Relaxed structures from a DFT study of interstitial H at the coherent twin boundary on (111) in InAs (F-43m)

They can include metastable forms and reference structures, such as a clean host or a free molecule. Learned potentials proposed many of the starting structures, and made any amorphous part.

A guest at one site (As120HIn120, charge +1), relaxed in r2SCAN:
241
Lattice="12.9594 -7.4821 0 0 14.9643 0 0 0 35.287" pbc="T T T"
As 6.472 -3.735 2.628
As 10.79 -3.736 2.623
As 4.312 -0.008 2.623
As 8.654 -0.006 2.615
As 12.952 0.01 2.623
As 10.792 3.749 2.627
As 2.118 3.768 2.596
As 6.485 3.756 2.622
As 4.317 7.495 2.629
As 8.635 7.487 2.626
As 12.949 7.482 2.629
As 2.155 11.229 2.626
In 4.292 2.513 3.374
In 8.633 -4.983 3.499
In 12.942 -4.99 3.501
In 6.493 -1.234 3.475
In 10.81 -1.25 3.514
In 8.637 2.481 3.475
In 12.954 2.502 3.5
In 10.788 6.24 3.513
In 2.155 6.256 3.5
In 6.474 6.251 3.506
In 4.313 9.988 3.513
In 2.146 13.719 3.506
As 3.988 2.69 6.024
As 12.911 -4.975 6.15
As 6.49 -1.325 6.137
As 8.715 2.529 6.137
As 2.125 6.277 6.149
As 0.021 10.001 6.147
As 8.633 9.951 6.147
As 10.798 -1.243 6.162
As 6.493 6.244 6.156
As 10.794 6.232 6.161
As 4.324 9.986 6.161
As 2.162 13.705 6.156
H 5.245 1.968 6.522
In 8.673 -2.547 7.056
In 12.953 -2.487 7.063
In 2.038 1.202 7.08
In 10.866 1.249 7.056
In 8.641 5.011 7.095
In 12.953 4.997 7.063
In 4.299 5.124 7.08
In 6.474 8.736 7.063
In 10.78 8.719 7.058
In 2.162 8.758 7.058
In 4.304 12.462 7.095
In 6.966 0.97 7.25
As 10.804 -6.239 9.708
As 4.325 -2.496 9.734
As 8.653 -2.503 9.708
As 2.151 1.235 9.715
As 10.817 1.244 9.708
As 0.007 4.987 9.711
As 4.328 5.006 9.714
As 8.646 4.988 9.734
As 2.167 8.731 9.708
As 6.486 8.731 9.712
As 0.003 12.468 9.712
As 6.51 1.232 9.795
In 12.953 -4.985 10.602
In 6.496 -1.289 10.637
In 10.809 -1.25 10.6
In 4.296 2.511 10.571
In 8.686 2.504 10.637
In 2.156 6.242 10.603
In 6.49 6.246 10.613
In 10.811 6.239 10.606
In 0.012 9.977 10.603
In 4.325 9.967 10.606
In 8.648 9.969 10.603
In 2.158 13.706 10.613
As 8.649 -4.991 13.24
As 2.164 -1.249 13.246
As 10.81 -1.25 13.238
As 0.008 2.492 13.239
As 4.335 2.489 13.214
As 2.168 6.234 13.239
As 6.487 6.237 13.246
As 10.808 6.234 13.243
As 0.01 9.975 13.24
As 4.328 9.974 13.243
As 6.492 -1.257 13.265
As 8.658 2.493 13.265
In 10.808 -3.743 14.124
In 0.005 0 14.127
In 4.325 -0.001 14.119
In 8.656 -0.007 14.133
In 2.172 3.737 14.112
In 6.487 3.741 14.119
In 10.819 3.744 14.136
In 0.008 7.481 14.124
In 4.324 7.482 14.128
In 8.649 7.481 14.127
In 2.168 11.219 14.128
In 6.489 11.209 14.135
As 6.487 -3.745 16.772
As 10.807 -3.743 16.763
As 0.007 0 16.766
As 4.327 0.001 16.759
As 8.648 -0.002 16.77
As 2.17 3.738 16.754
As 6.485 3.739 16.759
As 10.809 3.741 16.772
As 0.008 7.481 16.763
As 4.326 7.48 16.766
As 8.646 7.481 16.766
As 2.167 11.222 16.766
In 10.806 -6.236 17.647
In 4.326 -2.493 17.643
In 8.648 -2.497 17.648
In 2.167 1.247 17.644
In 6.486 1.246 17.644
In 10.808 1.245 17.649
In 0.009 4.985 17.64
In 4.325 4.986 17.644
In 8.644 4.986 17.643
In 2.166 8.728 17.647
In 6.485 8.725 17.65
In 0.009 12.471 17.65
As 10.804 -6.235 20.287
As 4.324 -2.493 20.285
As 8.645 -2.495 20.288
As 2.165 1.247 20.285
As 6.484 1.247 20.285
As 10.805 1.246 20.289
As 0.006 4.987 20.282
As 4.324 4.987 20.285
As 8.643 4.987 20.285
As 2.164 8.729 20.287
As 6.484 8.728 20.289
As 0.006 12.471 20.289
In 8.644 -4.989 21.167
In 2.165 -1.246 21.166
In 6.484 -1.247 21.165
In 10.806 -1.249 21.165
In 0.005 2.494 21.164
In 4.324 2.494 21.165
In 8.644 2.494 21.165
In 2.164 6.234 21.164
In 6.483 6.233 21.166
In 10.802 6.234 21.165
In 0.005 9.976 21.167
In 4.324 9.977 21.165
As 8.641 -4.988 23.808
As 2.162 -1.246 23.807
As 6.481 -1.246 23.806
As 10.802 -1.247 23.806
As 0.002 2.495 23.806
As 4.322 2.495 23.807
As 8.641 2.495 23.806
As 2.162 6.236 23.806
As 6.481 6.235 23.807
As 10.801 6.236 23.806
As 0.002 9.977 23.808
As 4.322 9.978 23.806
In 6.481 -3.74 24.69
In 10.801 -3.741 24.689
In 0.001 0.001 24.688
In 4.321 0.001 24.69
In 8.641 0.001 24.687
In 2.161 3.742 24.69
In 6.481 3.741 24.69
In 10.801 3.742 24.69
In 0.002 7.483 24.689
In 4.321 7.483 24.688
In 8.641 7.482 24.69
In 2.161 11.224 24.69
As 6.479 -3.738 27.344
As 10.799 -3.739 27.343
As -0.001 0.002 27.342
As 4.319 0.003 27.344
As 8.638 0.003 27.34
As 2.159 3.744 27.344
As 6.479 3.744 27.344
As 10.799 3.743 27.344
As 0 7.485 27.343
As 4.319 7.485 27.342
As 8.639 7.484 27.343
As 2.16 11.226 27.343
In 8.64 -4.986 28.218
In 2.159 -1.244 28.218
In 6.479 -1.244 28.217
In 10.797 -1.243 28.213
In 0 2.496 28.218
In 4.319 2.497 28.219
In 8.639 2.497 28.217
In 2.16 6.238 28.218
In 6.479 6.238 28.218
In 10.8 6.238 28.218
In 0 9.979 28.218
In 4.32 9.979 28.218
As 8.637 -4.985 30.864
As 12.956 -4.985 30.864
As 2.156 -1.244 30.864
As 6.476 -1.243 30.863
As 10.792 -1.24 30.859
As 4.316 2.498 30.866
As 8.636 2.498 30.863
As 12.957 2.498 30.864
As 2.157 6.24 30.864
As 6.477 6.24 30.864
As 10.798 6.239 30.864
As 4.317 9.979 30.864
In 10.797 -6.231 31.739
In 4.316 -2.491 31.735
In 8.636 -2.491 31.735
In 12.952 -2.487 31.726
In 2.156 1.25 31.738
In 6.476 1.252 31.737
In 10.797 1.253 31.735
In 4.318 4.993 31.738
In 8.637 4.993 31.735
In 12.956 4.992 31.739
In 2.157 8.733 31.739
In 6.477 8.734 31.739
As 10.795 -6.23 34.389
As 4.314 -2.492 34.384
As 8.632 -2.492 34.384
As 12.942 -2.481 34.373
As 2.153 1.252 34.389
As 6.475 1.252 34.388
As 10.796 1.256 34.384
As 4.314 4.995 34.389
As 8.637 4.996 34.384
As 12.955 4.992 34.389
As 2.156 8.734 34.389
As 6.475 8.735 34.389
In 8.638 0.003 35.248
In 2.14 3.756 35.235
In 12.954 -7.479 35.264
In 6.473 -3.736 35.262
In 10.793 -3.736 35.26
In 4.315 0.001 35.253
In 12.953 0.008 35.259
In 6.479 3.749 35.253
In 10.794 3.748 35.262
In 4.316 7.489 35.263
In 8.635 7.488 35.262
In 2.155 11.228 35.262

A guest at one site (As120HIn120, charge +1), relaxed in r2SCAN:
241
Lattice="12.9594 -7.4821 0 0 14.9643 0 0 0 35.287" pbc="T T T"
As 6.48 -3.74 2.625
As 10.775 -3.723 2.606
As 0 0.002 2.62
As 4.323 0.002 2.621
As 8.642 0.004 2.625
As 2.162 3.746 2.62
As 10.802 3.743 2.625
As 6.508 3.759 2.605
As 0 7.485 2.625
As 4.323 7.485 2.625
As 8.641 7.487 2.625
As 2.162 11.197 2.606
In 12.932 -4.968 3.446
In 4.352 2.515 3.446
In 2.162 13.687 3.446
In 6.485 -1.246 3.495
In 10.801 -1.238 3.507
In 8.647 2.494 3.507
In 12.956 2.494 3.507
In 2.162 6.242 3.495
In 6.482 6.244 3.507
In 10.798 6.236 3.495
In 4.327 9.976 3.507
In 8.637 9.976 3.507
As 12.893 -4.947 6.115
As 6.497 -1.253 6.146
As 4.388 2.535 6.114
As 10.786 6.229 6.146
As 2.161 6.255 6.146
As 2.161 13.641 6.115
As 8.639 -4.986 6.155
As 10.8 -1.245 6.155
As 8.642 2.497 6.155
As 6.482 6.238 6.156
As 0 9.977 6.155
As 4.321 9.977 6.155
In 2.161 1.249 6.458
In 10.801 1.249 7.049
In 6.481 8.731 7.049
In 4.358 -2.5 7.051
In 8.651 -2.498 7.056
In 6.506 1.223 7.051
In 0.013 5.026 7.051
In 4.311 5.025 7.051
In 8.632 4.985 7.056
In 12.925 4.981 7.051
In 2.161 8.743 7.056
In 10.775 8.705 7.051
H 2.163 1.249 8.574
As 4.335 -2.502 9.703
As 8.639 -2.492 9.707
As 6.495 1.241 9.702
As 10.801 1.249 9.702
As 0 5.006 9.703
As 4.322 5.006 9.703
As 8.643 4.991 9.707
As 12.946 4.98 9.703
As 2.161 8.728 9.707
As 6.481 8.731 9.702
As 10.786 8.723 9.703
As 2.161 1.249 10.107
In 8.629 -4.982 10.597
In 6.485 -1.248 10.609
In 10.791 -1.238 10.596
In 8.651 2.5 10.596
In 2.161 6.241 10.609
In 6.49 6.244 10.596
In 10.796 6.234 10.609
In -0.001 9.966 10.597
In 4.322 9.965 10.596
In 12.856 -4.927 10.656
In 4.424 2.555 10.657
In 2.161 13.599 10.656
As 8.641 -4.986 13.237
As 6.485 -1.248 13.243
As 10.8 -1.245 13.236
As 8.642 2.496 13.236
As 2.161 6.241 13.244
As 6.482 6.237 13.236
As 10.797 6.234 13.244
As 0.002 9.977 13.237
As 4.321 9.976 13.236
As 12.946 -4.978 13.282
As 4.338 2.505 13.283
As 2.161 13.701 13.281
In 10.782 -3.729 14.148
In 4.331 -0.005 14.134
In 8.644 0.004 14.125
In 12.956 0.002 14.125
In 10.802 3.737 14.125
In 2.161 3.753 14.135
In 6.501 3.754 14.149
In 4.325 7.484 14.125
In 8.637 7.486 14.125
In 12.95 7.477 14.135
In 2.162 11.203 14.148
In 6.48 11.219 14.125
As 6.48 -3.741 16.764
As 10.794 -3.736 16.781
As 0 0 16.772
As 4.322 0 16.772
As 8.641 0.002 16.764
As 2.161 3.743 16.772
As 6.488 3.746 16.782
As 10.801 3.741 16.764
As 0 7.482 16.764
As 4.322 7.482 16.764
As 8.64 7.484 16.764
As 2.161 11.216 16.781
In 2.161 1.247 17.65
In 10.8 1.247 17.648
In 6.48 8.73 17.648
In 10.797 -6.235 17.651
In 4.322 -2.496 17.652
In 8.633 -2.49 17.654
In 6.483 1.247 17.65
In -0.001 4.991 17.651
In 4.322 4.991 17.651
In 8.648 4.993 17.656
In 2.16 8.721 17.654
In -0.001 12.468 17.651
As 10.8 -6.234 20.291
As 4.321 -2.494 20.291
As 8.638 -2.492 20.293
As 2.161 1.248 20.29
As 6.481 1.248 20.29
As 10.8 1.248 20.288
As 0.001 4.99 20.291
As 4.321 4.989 20.29
As 8.643 4.991 20.294
As 2.161 8.727 20.293
As 6.48 8.73 20.288
As 0 12.471 20.29
In 8.639 -4.987 21.168
In 2.16 -1.247 21.168
In 6.479 -1.245 21.172
In 10.799 -1.246 21.169
In 0 2.495 21.168
In 4.321 2.495 21.168
In 8.641 2.495 21.168
In 2.16 6.234 21.172
In 6.481 6.236 21.168
In 10.802 6.237 21.173
In 0 9.976 21.169
In 4.32 9.976 21.169
As 8.64 -4.987 23.809
As 2.16 -1.246 23.809
As 6.48 -1.245 23.812
As 10.8 -1.246 23.809
As 0 2.495 23.809
As 4.32 2.495 23.809
As 8.64 2.496 23.809
As 2.16 6.236 23.812
As 6.48 6.237 23.809
As 10.801 6.237 23.812
As 0 9.977 23.809
As 4.32 9.977 23.809
In 6.479 -3.74 24.692
In 10.8 -3.74 24.692
In 0.001 0.002 24.692
In 4.319 0.002 24.692
In 8.64 0.002 24.692
In 2.16 3.741 24.692
In 6.48 3.742 24.692
In 10.8 3.742 24.692
In 0 7.483 24.692
In 4.32 7.483 24.692
In 8.639 7.484 24.692
In 2.16 11.224 24.692
As 6.481 -3.739 27.344
As 10.8 -3.739 27.345
As 0.002 0.003 27.345
As 4.32 0.003 27.344
As 8.641 0.003 27.344
As 2.161 3.742 27.344
As 6.481 3.743 27.344
As 10.801 3.743 27.345
As 0.001 7.485 27.344
As 4.321 7.484 27.345
As 8.64 7.485 27.344
As 2.161 11.225 27.344
In 8.641 -4.986 28.219
In 2.161 -1.245 28.22
In 6.48 -1.244 28.217
In 10.801 -1.244 28.219
In 0.001 2.497 28.22
In 4.321 2.497 28.219
In 8.641 2.497 28.219
In 2.161 6.237 28.217
In 6.481 6.238 28.219
In 10.801 6.238 28.217
In 0.001 9.979 28.219
In 4.321 9.979 28.219
As 8.64 -4.985 30.864
As 2.161 -1.244 30.865
As 6.479 -1.243 30.861
As 10.8 -1.244 30.864
As 0.001 2.497 30.865
As 4.321 2.497 30.865
As 8.641 2.497 30.864
As 2.161 6.236 30.861
As 6.481 6.238 30.864
As 10.802 6.239 30.861
As 0.001 9.978 30.864
As 4.321 9.978 30.865
In 10.8 -6.232 31.736
In 4.322 -2.491 31.737
In 8.639 -2.49 31.734
In 6.482 1.25 31.736
In 2.161 1.25 31.737
In 10.801 1.25 31.738
In 0.001 4.992 31.737
In 4.321 4.992 31.736
In 8.643 4.993 31.734
In 2.161 8.73 31.734
In 6.481 8.732 31.738
In 0.001 12.473 31.736
As 10.8 -6.232 34.385
As 4.322 -2.492 34.385
As 8.634 -2.487 34.382
As 2.162 1.25 34.386
As 6.483 1.25 34.385
As 10.801 1.25 34.387
As 0.001 4.992 34.385
As 4.322 4.992 34.385
As 8.648 4.995 34.382
As 2.161 8.724 34.382
As 6.481 8.732 34.387
As 0.001 12.472 34.385
In 10.795 -3.734 35.244
In 6.488 3.748 35.243
In 2.162 11.219 35.244
In 6.481 -3.739 35.262
In 0.001 0.003 35.254
In 4.323 0.003 35.254
In 8.642 0.005 35.261
In 2.162 3.746 35.254
In 10.802 3.743 35.262
In 0 7.485 35.262
In 4.323 7.486 35.261
In 8.641 7.487 35.262

A guest at one site (As120HIn120, charge +1), relaxed in r2SCAN:
241
Lattice="12.9594 -7.4821 0 0 14.9643 0 0 0 35.287" pbc="T T T"
In 6.496 -3.748 -0.002
In 6.466 3.734 -0.002
In 0.001 7.502 -0.002
H 0.001 0.005 1.513
As 6.482 -3.739 2.64
As 10.788 -3.73 2.637
As 4.335 0.009 2.637
As 8.641 0.003 2.637
As 6.48 3.743 2.64
As 10.8 3.729 2.636
As 2.173 3.753 2.636
As 0.001 7.486 2.64
As 4.321 7.485 2.637
As 8.628 7.491 2.637
As 2.162 11.211 2.636
As 0.002 0.003 3.045
In 8.636 -4.982 3.539
In 6.492 -1.248 3.531
In 10.799 -1.233 3.531
In 4.327 2.5 3.539
In 8.633 2.49 3.531
In 2.164 6.249 3.531
In 6.471 6.234 3.531
In 0.002 9.973 3.539
In 4.33 9.972 3.531
In 2.265 -1.304 3.596
In 0.002 2.617 3.596
In 10.698 6.178 3.596
As 8.638 -4.983 6.175
As 2.178 -1.253 6.219
As 6.482 -1.245 6.171
As 10.802 -1.243 6.171
As 0.002 2.516 6.219
As 4.325 2.499 6.175
As 8.64 2.498 6.171
As 2.161 6.239 6.171
As 6.481 6.237 6.171
As 10.786 6.229 6.219
As 0.002 9.975 6.175
As 4.323 9.98 6.171
In 10.791 -6.225 7.076
In 4.342 -2.502 7.09
In 8.643 -2.486 7.064
In 6.485 1.247 7.064
In 10.797 1.249 7.064
In 2.172 1.257 7.076
In 0.002 5.014 7.091
In 4.321 4.996 7.064
In 8.622 4.98 7.09
In 2.167 8.732 7.064
In 6.479 8.729 7.064
In 0.002 12.461 7.076
As 10.801 -6.232 9.72
As 4.329 -2.495 9.731
As 8.643 -2.491 9.712
As 6.48 1.248 9.712
As 2.162 1.25 9.72
As 10.8 1.251 9.712
As 0.002 4.999 9.732
As 4.319 4.991 9.712
As 8.634 4.987 9.731
As 2.163 8.734 9.712
As 6.482 8.73 9.712
As 0.002 12.472 9.72
In 8.639 -4.984 10.597
In 2.163 -1.246 10.598
In 6.487 -1.243 10.601
In 10.796 -1.239 10.602
In 0.001 2.499 10.598
In 4.323 2.498 10.597
In 8.639 2.491 10.601
In 2.166 6.243 10.602
In 6.475 6.239 10.601
In 10.798 6.236 10.598
In 0.001 9.976 10.597
In 4.323 9.973 10.601
As 8.641 -4.985 13.236
As 2.162 -1.245 13.237
As 6.483 -1.244 13.24
As 10.799 -1.243 13.24
As 0.002 2.497 13.237
As 4.322 2.497 13.236
As 8.641 2.494 13.24
As 2.164 6.239 13.24
As 6.479 6.239 13.24
As 10.801 6.237 13.237
As 0.002 9.978 13.236
As 4.322 9.977 13.24
In 6.481 -3.739 14.116
In 10.8 -3.739 14.115
In 0.001 0.002 14.116
In 4.321 0.003 14.115
In 8.641 0.002 14.122
In 2.162 3.743 14.115
In 6.481 3.743 14.116
In 10.801 3.743 14.115
In 0.001 7.484 14.116
In 4.321 7.484 14.122
In 8.641 7.485 14.115
In 2.161 11.225 14.115
As 6.481 -3.739 16.758
As 10.8 -3.739 16.757
As 0.001 0.002 16.757
As 4.321 0.002 16.757
As 8.641 0.002 16.762
As 2.161 3.743 16.757
As 6.481 3.743 16.758
As 10.801 3.743 16.757
As 0.001 7.484 16.758
As 4.321 7.484 16.762
As 8.641 7.484 16.757
As 2.161 11.225 16.757
In 10.8 -6.233 17.634
In 4.32 -2.492 17.634
In 8.64 -2.493 17.635
In 2.161 1.249 17.634
In 6.479 1.249 17.635
In 10.801 1.249 17.635
In 0.001 4.989 17.634
In 4.321 4.989 17.635
In 8.641 4.99 17.634
In 2.16 8.731 17.635
In 6.482 8.731 17.635
In 0.001 12.472 17.634
As 10.8 -6.234 20.279
As 4.32 -2.492 20.278
As 8.64 -2.493 20.279
As 2.161 1.248 20.279
As 6.48 1.249 20.279
As 10.801 1.249 20.279
As 0.001 4.989 20.278
As 4.321 4.989 20.279
As 8.641 4.99 20.278
As 2.16 8.731 20.279
As 6.481 8.731 20.279
As 0.001 12.471 20.279
In 8.64 -4.987 21.155
In 2.16 -1.246 21.153
In 6.48 -1.245 21.152
In 10.799 -1.246 21.152
In 0 2.495 21.153
In 4.32 2.495 21.155
In 8.64 2.495 21.152
In 2.16 6.236 21.152
In 6.48 6.237 21.152
In 10.8 6.236 21.153
In 0 9.978 21.155
In 4.32 9.977 21.152
As 8.639 -4.987 23.8
As 2.16 -1.246 23.798
As 6.48 -1.245 23.797
As 10.799 -1.246 23.797
As 0 2.495 23.798
As 4.321 2.495 23.8
As 8.641 2.495 23.797
As 2.161 6.236 23.797
As 6.48 6.237 23.796
As 10.8 6.236 23.798
As 0 9.977 23.8
As 4.319 9.977 23.797
In 6.477 -3.739 24.674
In 10.8 -3.74 24.677
In 0 0.001 24.677
In 4.32 0 24.677
In 8.639 0.001 24.676
In 2.159 3.742 24.677
In 6.482 3.743 24.674
In 10.799 3.742 24.676
In 0 7.48 24.674
In 4.32 7.483 24.676
In 8.639 7.482 24.677
In 2.16 11.224 24.677
As 6.473 -3.736 27.33
As 10.799 -3.738 27.334
As 0.001 0.001 27.335
As 4.322 0.001 27.334
As 8.64 0.001 27.334
As 2.161 3.744 27.334
As 6.487 3.747 27.33
As 10.799 3.741 27.334
As 0.001 7.475 27.33
As 4.32 7.484 27.334
As 8.639 7.483 27.334
As 2.161 11.223 27.334
In 8.634 -4.983 28.191
In 2.162 -1.246 28.203
In 6.482 -1.244 28.209
In 10.798 -1.245 28.209
In 0.001 2.497 28.203
In 4.328 2.5 28.191
In 8.641 2.493 28.209
In 2.163 6.237 28.209
In 6.479 6.238 28.209
In 10.799 6.236 28.203
In 0.001 9.97 28.191
In 4.32 9.976 28.209
As 8.614 -4.972 30.839
As 4.346 2.51 30.839
As 0 9.948 30.839
As 2.162 -1.246 30.855
As 6.483 -1.244 30.858
As 10.798 -1.244 30.859
As 0 2.497 30.855
As 8.64 2.493 30.859
As 2.163 6.238 30.858
As 6.478 6.238 30.859
As 10.799 6.236 30.855
As 4.32 9.975 30.859
In 10.77 -6.216 31.681
In 4.325 -2.495 31.725
In 8.642 -2.487 31.742
In 6.485 1.245 31.741
In 10.795 1.247 31.741
In 2.191 1.266 31.68
In 0.001 4.995 31.725
In 4.32 4.995 31.742
In 8.636 4.987 31.725
In 2.166 8.729 31.741
In 6.477 8.727 31.742
In 0.001 12.437 31.68
As 10.733 -6.194 34.35
As 2.228 1.287 34.35
As 0.001 12.394 34.35
As 4.341 -2.504 34.376
As 8.643 -2.492 34.391
As 6.479 1.246 34.391
As 10.799 1.251 34.391
As 0.001 5.014 34.376
As 4.318 4.99 34.391
As 8.62 4.978 34.376
As 2.162 8.733 34.391
As 6.482 8.728 34.391
In 0.001 0.002 34.686
In 10.818 -3.701 35.28
In 4.345 -0.032 35.28
In 8.641 0.002 35.279
In 10.76 3.739 35.28
In 2.143 3.781 35.28
In 4.321 7.484 35.279
In 8.617 7.45 35.28
In 2.202 11.222 35.28

A guest at one site (As120HIn120, charge +1), relaxed in r2SCAN:
241
Lattice="12.9594 -7.4821 0 0 14.9643 0 0 0 35.287" pbc="T T T"
As 6.482 -3.74 2.634
As 10.802 -3.74 2.634
As 0.003 0.001 2.634
As 4.322 0.001 2.634
As 8.642 0 2.632
As 2.163 3.742 2.634
As 6.482 3.742 2.633
As 10.803 3.742 2.634
As 0.002 7.483 2.634
As 4.321 7.484 2.632
As 8.643 7.483 2.634
As 2.162 11.224 2.634
In 8.642 -4.987 3.509
In 2.163 -1.246 3.509
In 6.483 -1.246 3.508
In 10.802 -1.246 3.509
In 0.003 2.495 3.509
In 4.323 2.495 3.509
In 8.643 2.494 3.506
In 2.163 6.237 3.508
In 6.481 6.237 3.506
In 10.803 6.236 3.51
In 0.003 9.977 3.509
In 4.322 9.977 3.509
As 8.639 -4.988 6.155
As 2.16 -1.248 6.155
As 6.481 -1.249 6.154
As 10.799 -1.248 6.155
As 0 2.493 6.155
As 4.32 2.493 6.155
As 8.64 2.49 6.151
As 2.16 6.235 6.154
As 6.477 6.236 6.151
As 10.799 6.234 6.157
As 0.001 9.975 6.156
As 4.32 9.974 6.155
In 10.799 -6.235 7.034
In 4.321 -2.495 7.031
In 8.64 -2.495 7.036
In 2.16 1.246 7.033
In 6.481 1.245 7.032
In 10.8 1.246 7.035
In 0 4.988 7.032
In 4.319 4.988 7.032
In 8.635 4.985 7.023
In 2.16 8.728 7.036
In 6.48 8.729 7.035
In 0.001 12.468 7.034
As 8.637 -2.496 9.694
As 12.956 -2.493 9.69
As 2.157 1.244 9.693
As 6.478 1.241 9.69
As 10.797 1.244 9.694
As 4.314 4.989 9.69
As 8.624 4.978 9.679
As 12.956 4.984 9.693
As 2.157 8.726 9.695
As 6.477 8.727 9.694
As 10.796 8.727 9.693
As 4.32 12.465 9.69
In 10.78 6.223 10.539
In 12.956 -4.986 10.557
In 6.476 -1.251 10.567
In 10.795 -1.249 10.567
In 4.32 2.493 10.552
In 8.635 2.489 10.565
In 12.956 2.49 10.566
In 2.155 6.233 10.568
In 6.474 6.232 10.565
In 4.316 9.973 10.567
In 8.635 9.974 10.566
In 2.161 13.712 10.557
As 12.953 -4.977 13.213
As 6.473 -1.252 13.219
As 10.795 -1.251 13.217
As 4.334 2.502 13.205
As 8.634 2.487 13.215
As 12.955 2.485 13.217
As 2.153 6.231 13.219
As 6.472 6.233 13.214
As 10.759 6.211 13.185
As 4.315 9.973 13.217
As 8.63 9.977 13.217
As 2.166 13.705 13.213
In 12.933 7.466 13.964
In 10.784 -3.741 14.095
In 4.317 0.016 14.067
In 8.634 -0.004 14.091
In 12.952 -0.008 14.101
In 2.173 3.73 14.067
In 6.489 3.747 14.103
In 10.795 3.724 14.092
In 4.314 7.479 14.091
In 8.624 7.486 14.092
In 2.152 11.209 14.095
In 6.469 11.22 14.101
As 12.629 7.293 16.614
As 6.479 -3.734 16.749
As 10.798 -3.727 16.746
As 4.394 -0.03 16.73
As 8.661 -0.015 16.74
As 10.769 3.709 16.743
As 2.171 3.823 16.73
As 0.003 7.479 16.749
As 4.315 7.511 16.74
As 8.595 7.473 16.743
As 2.17 11.217 16.746
As 6.479 3.742 16.751
H 0.923 0.533 17.115
In 8.633 -2.493 17.648
In 10.803 1.228 17.646
In 6.543 1.253 17.645
In 4.356 5.044 17.645
In 8.633 4.985 17.649
In 2.154 8.725 17.648
In 6.463 8.744 17.645
In 12.938 -2.48 17.67
In 12.941 4.864 17.673
In 10.68 8.778 17.674
In 4.321 12.446 17.67
In 2.641 1.527 17.838
As 10.801 -6.231 20.3
As 4.342 -2.499 20.301
As 8.647 -2.49 20.288
As 6.49 1.254 20.288
As 10.805 1.254 20.287
As 0.005 5.013 20.3
As 4.329 4.997 20.289
As 8.64 4.99 20.288
As 2.165 8.737 20.288
As 6.487 8.734 20.287
As 0.002 12.473 20.3
As 2.177 1.259 20.374
In 8.637 -4.978 21.186
In 12.941 -4.951 21.179
In 6.497 -1.237 21.183
In 10.794 -1.233 21.184
In 4.364 2.522 21.228
In 8.649 2.499 21.18
In 2.175 6.249 21.183
In 6.487 6.244 21.18
In 10.793 6.234 21.178
In 0.005 9.972 21.186
In 4.328 9.968 21.184
In 2.181 13.685 21.179
As 8.644 -4.982 23.82
As 2.164 -1.241 23.815
As 6.488 -1.242 23.818
As 10.804 -1.241 23.82
As 0.004 2.498 23.815
As 8.646 2.499 23.817
As 2.166 6.243 23.819
As 6.485 6.243 23.817
As 10.802 6.239 23.815
As 0.005 9.981 23.82
As 4.325 9.98 23.82
As 4.334 2.505 23.85
In 6.484 -3.736 24.709
In 10.803 -3.734 24.708
In 0.001 0.003 24.704
In 4.327 -0.001 24.71
In 8.645 0.007 24.712
In 10.804 3.745 24.708
In 2.16 3.752 24.709
In 6.499 3.755 24.72
In 0.004 7.487 24.709
In 4.326 7.487 24.712
In 8.644 7.488 24.707
In 2.165 11.227 24.707
As 6.485 -3.735 27.356
As 10.805 -3.736 27.355
As 0.006 0.006 27.352
As 4.325 0.004 27.356
As 8.645 0.006 27.358
As 2.164 3.747 27.356
As 6.488 3.749 27.365
As 10.805 3.747 27.355
As 0.005 7.487 27.356
As 4.325 7.487 27.359
As 8.646 7.488 27.355
As 2.165 11.229 27.355
In 8.645 -4.982 28.236
In 2.164 -1.242 28.237
In 6.485 -1.242 28.238
In 10.805 -1.241 28.237
In 0.005 2.499 28.237
In 4.325 2.5 28.235
In 8.648 2.5 28.241
In 2.165 6.241 28.238
In 6.487 6.244 28.241
In 10.806 6.241 28.236
In 0.006 9.982 28.236
In 4.325 9.982 28.237
As 8.644 -4.984 30.876
As 2.164 -1.243 30.876
As 6.484 -1.243 30.878
As 10.804 -1.243 30.877
As 0.004 2.498 30.876
As 4.324 2.498 30.875
As 8.645 2.498 30.88
As 2.164 6.239 30.878
As 6.485 6.24 30.88
As 10.804 6.24 30.876
As 0.005 9.981 30.876
As 4.324 9.981 30.877
In 10.804 -6.231 31.756
In 4.324 -2.489 31.756
In 8.644 -2.49 31.756
In 2.165 1.251 31.755
In 6.484 1.252 31.756
In 10.806 1.251 31.757
In 0.005 4.992 31.756
In 4.325 4.992 31.756
In 8.645 4.993 31.756
In 2.164 8.734 31.756
In 6.485 8.735 31.757
In 0.005 12.474 31.756
As 10.803 -6.232 34.398
As 4.323 -2.491 34.399
As 8.643 -2.492 34.398
As 2.164 1.25 34.398
As 6.483 1.25 34.398
As 10.804 1.25 34.399
As 0.004 4.991 34.399
As 4.324 4.991 34.398
As 8.644 4.991 34.399
As 2.163 8.732 34.398
As 6.484 8.732 34.399
As 0.004 12.473 34.398
In 6.484 -3.738 35.276
In 10.804 -3.738 35.276
In 0.004 0.003 35.275
In 4.324 0.003 35.276
In 8.644 0.002 35.274
In 2.164 3.744 35.276
In 6.484 3.744 35.275
In 10.804 3.744 35.276
In 0.004 7.485 35.276
In 4.324 7.485 35.274
In 8.644 7.485 35.276
In 2.164 11.226 35.276
